Relaxed crystal structures

Cs2AcF5 (Pnma), relaxed in r2SCAN:
{"group": "Pnma", "cell": {"a": 12.074, "b": 8.226, "c": 7.302}, "sites": [["Cs", "8d", 0.17, 0.0028, 0.0345], ["Ac", "4c", 0.0026, 0.25, 0.5567], ["F", "4c", 0.0132, 0.25, 0.8868], ["F", "4c", 0.1671, 0.25, 0.3664], ["F", "4c", 0.3104, 0.25, 0.8445], ["F", "8d", 0.0749, 0.529, 0.6423]]}

Ac3SiN4F (I4/mcm), relaxed in r2SCAN:
{"group": "I4/mcm", "cell": {"a": 7.058, "c": 11.426}, "sites": [["Ac", "4a", 0, 0, 0.25], ["Ac", "8h", 0.167, 0.667, 0], ["Si", "4b", 0, 0.5, 0.25], ["F", "4c", 0, 0, 0], ["N", "16l", 0.1386, 0.6386, 0.6504]]}

Cs2NaAcH6 (Fm-3m), relaxed in r2SCAN:
{"group": "Fm-3m", "cell": {"a": 9.656}, "sites": [["Cs", "8c", 0.25, 0.25, 0.25], ["Na", "4b", 0.5, 0.5, 0.5], ["Ac", "4a", 0, 0, 0], ["H", "24e", 0.2527, 0, 0]]}

AcHO (P4/nmm), relaxed in r2SCAN:
{"group": "P4/nmm", "origin": 2, "cell": {"a": 8.394, "c": 5.949}, "sites": [["Ac", "2a", 0.75, 0.25, 0], ["Ac", "2c", 0.25, 0.25, 0.0582], ["Ac", "4e", 0, 0, 0.5], ["O", "8i", 0.25, 0.9869, 0.2592], ["H", "8i", 0.25, 0.0177, 0.7575]]}

LiAcMgN2 (P2/m), relaxed in r2SCAN:
{"group": "P2/m", "cell": {"a": 6.552, "b": 3.768, "c": 6.047, "beta": 90.55}, "sites": [["Ac", "1a", 0, 0, 0], ["Ac", "1e", 0.5, 0.5, 0], ["Li", "2m", 0.35, 0, 0.6136], ["Mg", "2n", 0.8202, 0.5, 0.6003], ["N", "2m", 0.3298, 0, 0.2629], ["N", "2n", 0.8432, 0.5, 0.2595]]}

KAcO2 (R-3m), relaxed in r2SCAN:
{"group": "R-3m", "cell": {"a": 3.855, "c": 18.797}, "sites": [["Ac", "3a", 0, 0, 0], ["K", "3b", 0, 0, 0.5], ["O", "6c", 0, 0, 0.2675]]}

KAc2O2N (P-3m1), relaxed in PBE0:
{"group": "P-3m1", "cell": {"a": 3.873, "c": 9.431}, "sites": [["N", "1a", 0, 0, 0], ["K", "1b", 0, 0, 0.5], ["Ac", "2d", "1/3", "2/3", 0.1695], ["O", "2d", "2/3", "1/3", 0.2964]]}

Sr3AcO3N (Immm), relaxed in PBE0:
{"group": "Immm", "cell": {"a": 5.264, "b": 5.258, "c": 10.559}, "sites": [["Ac", "2a", 0, 0, 0], ["N", "2b", 0, 0.5, 0.5], ["Sr", "2c", 0.5, 0.5, 0], ["O", "2d", 0.5, 0, 0.5], ["O", "4i", 0, 0, 0.2433], ["Sr", "4j", 0.5, 0, 0.2465]]}

KAcN2H2 (R-3m), relaxed in r2SCAN:
{"group": "R-3m", "cell": {"a": 4.113, "c": 19.262}, "sites": [["Ac", "3a", 0, 0, 0], ["K", "3b", 0, 0, 0.5], ["N", "6c", 0, 0, 0.2651], ["H", "6c", 0, 0, 0.2118]]}

KAcN2H2 (Cm), relaxed in r2SCAN:
{"group": "Cm", "cell": {"a": 6.955, "b": 4.109, "c": 7.212, "beta": 112.15}, "sites": [["K", "2a", 0, 0, 0], ["Ac", "2a", 0.4662, 0, 0.5104], ["N", "2a", 0.194, 0, 0.7094], ["N", "2a", 0.6937, 0, 0.3087], ["H", "2a", 0.2969, 0, 0.8553], ["H", "2a", 0.7653, 0, 0.2066]]}

KAcONH (R3m), relaxed in r2SCAN:
{"group": "R3m", "cell": {"a": 3.973, "c": 19.136}, "sites": [["Ac", "3a", 0, 0, 0], ["K", "3a", 0, 0, 0.4931], ["N", "3a", 0, 0, 0.2627], ["H", "3a", 0, 0, 0.2093], ["O", "3a", 0, 0, 0.7293]]}

NaAcSe2 (R-3m), relaxed in PBE0:
{"group": "R-3m", "cell": {"a": 4.499, "c": 20.938}, "sites": [["Ac", "3a", 0, 0, 0], ["Na", "3b", 0, 0, 0.5], ["Se", "6c", 0, 0, 0.2518]]}

NaAcN2H2 (Cm), relaxed in r2SCAN:
{"group": "Cm", "cell": {"a": 6.96, "b": 4, "c": 6.391, "beta": 114.1}, "sites": [["Na", "2a", 0, 0, 0], ["Ac", "2a", 0.4673, 0, 0.5136], ["N", "2a", 0.2069, 0, 0.7485], ["N", "2a", 0.6849, 0, 0.2806], ["H", "2a", 0.3165, 0, 0.9161], ["H", "2a", 0.7285, 0, 0.1443]]}

Na2LaAcO2N2H2 (P-3m1), relaxed in r2SCAN:
{"group": "P-3m1", "cell": {"a": 3.843, "c": 11.525}, "sites": [["La", "1a", 0, 0, 0], ["Ac", "1b", 0, 0, 0.5], ["N", "2d", "1/3", "2/3", 0.1161], ["H", "2d", "1/3", "2/3", 0.2054], ["Na", "2d", "2/3", "1/3", 0.2437], ["O", "2d", "1/3", "2/3", 0.3933]]}

Na2LaAcO2N2H2 (C2/m), relaxed in r2SCAN:
{"group": "C2/m", "cell": {"a": 6.755, "b": 3.798, "c": 11.564, "beta": 96.32}, "sites": [["Na", "4i", 0.3062, 0, 0.7564], ["La", "2a", 0, 0, 0], ["Ac", "2c", 0, 0, 0.5], ["O", "4i", 0.3073, 0, 0.3929], ["N", "4i", 0.3618, 0, 0.1164], ["H", "4i", 0.3495, 0, 0.2043]]}

Na2LaAcO2N2H2 (C2/m), relaxed in PBE0:
{"group": "C2/m", "cell": {"a": 6.577, "b": 3.853, "c": 11.997, "beta": 100}, "sites": [["La", "2a", 0, 0, 0], ["Ac", "2c", 0, 0, 0.5], ["Na", "4i", 0.3343, 0, 0.2525], ["O", "4i", 0.6311, 0, 0.396], ["N", "4i", 0.7271, 0, 0.113], ["H", "4i", 0.6405, 0, 0.1765]]}

NaAcN2H2 (C2/m), relaxed in r2SCAN:
{"group": "C2/m", "cell": {"a": 6.952, "b": 4.005, "c": 12.764, "beta": 113.97}, "sites": [["Ac", "2a", 0, 0, 0], ["Ac", "2c", 0, 0, 0.5], ["Na", "4i", 0.536, 0, 0.2437], ["N", "4i", 0.7436, 0, 0.1171], ["N", "4i", 0.2216, 0, 0.3831], ["H", "4i", 0.8529, 0, 0.2009], ["H", "4i", 0.2647, 0, 0.3147]]}

NaAcN2H2 (C2/m), relaxed in PBE0:
{"group": "C2/m", "cell": {"a": 6.926, "b": 4, "c": 12.826, "beta": 113.83}, "sites": [["Ac", "2a", 0, 0, 0], ["Ac", "2c", 0, 0, 0.5], ["Na", "4i", 0.5384, 0, 0.2436], ["N", "4i", 0.7427, 0, 0.1158], ["N", "4i", 0.2224, 0, 0.3842], ["H", "4i", 0.8527, 0, 0.1987], ["H", "4i", 0.2684, 0, 0.3173]]}

KNaAc2N4H4 (Cm), relaxed in r2SCAN:
{"group": "Cm", "cell": {"a": 6.949, "b": 4.061, "c": 13.586, "beta": 112.82}, "sites": [["Ac", "2a", 0, 0, 0], ["Ac", "2a", 0.9801, 0, 0.463], ["Na", "2a", 0.5254, 0, 0.2262], ["K", "2a", 0.4517, 0, 0.7367], ["N", "2a", 0.7369, 0, 0.1084], ["N", "2a", 0.2093, 0, 0.3553], ["N", "2a", 0.2641, 0, 0.8931], ["N", "2a", 0.7532, 0, 0.5712], ["H", "2a", 0.8447, 0, 0.1862], ["H", "2a", 0.2483, 0, 0.2893], ["H", "2a", 0.1584, 0, 0.8155], ["H", "2a", 0.6787, 0, 0.6239]]}
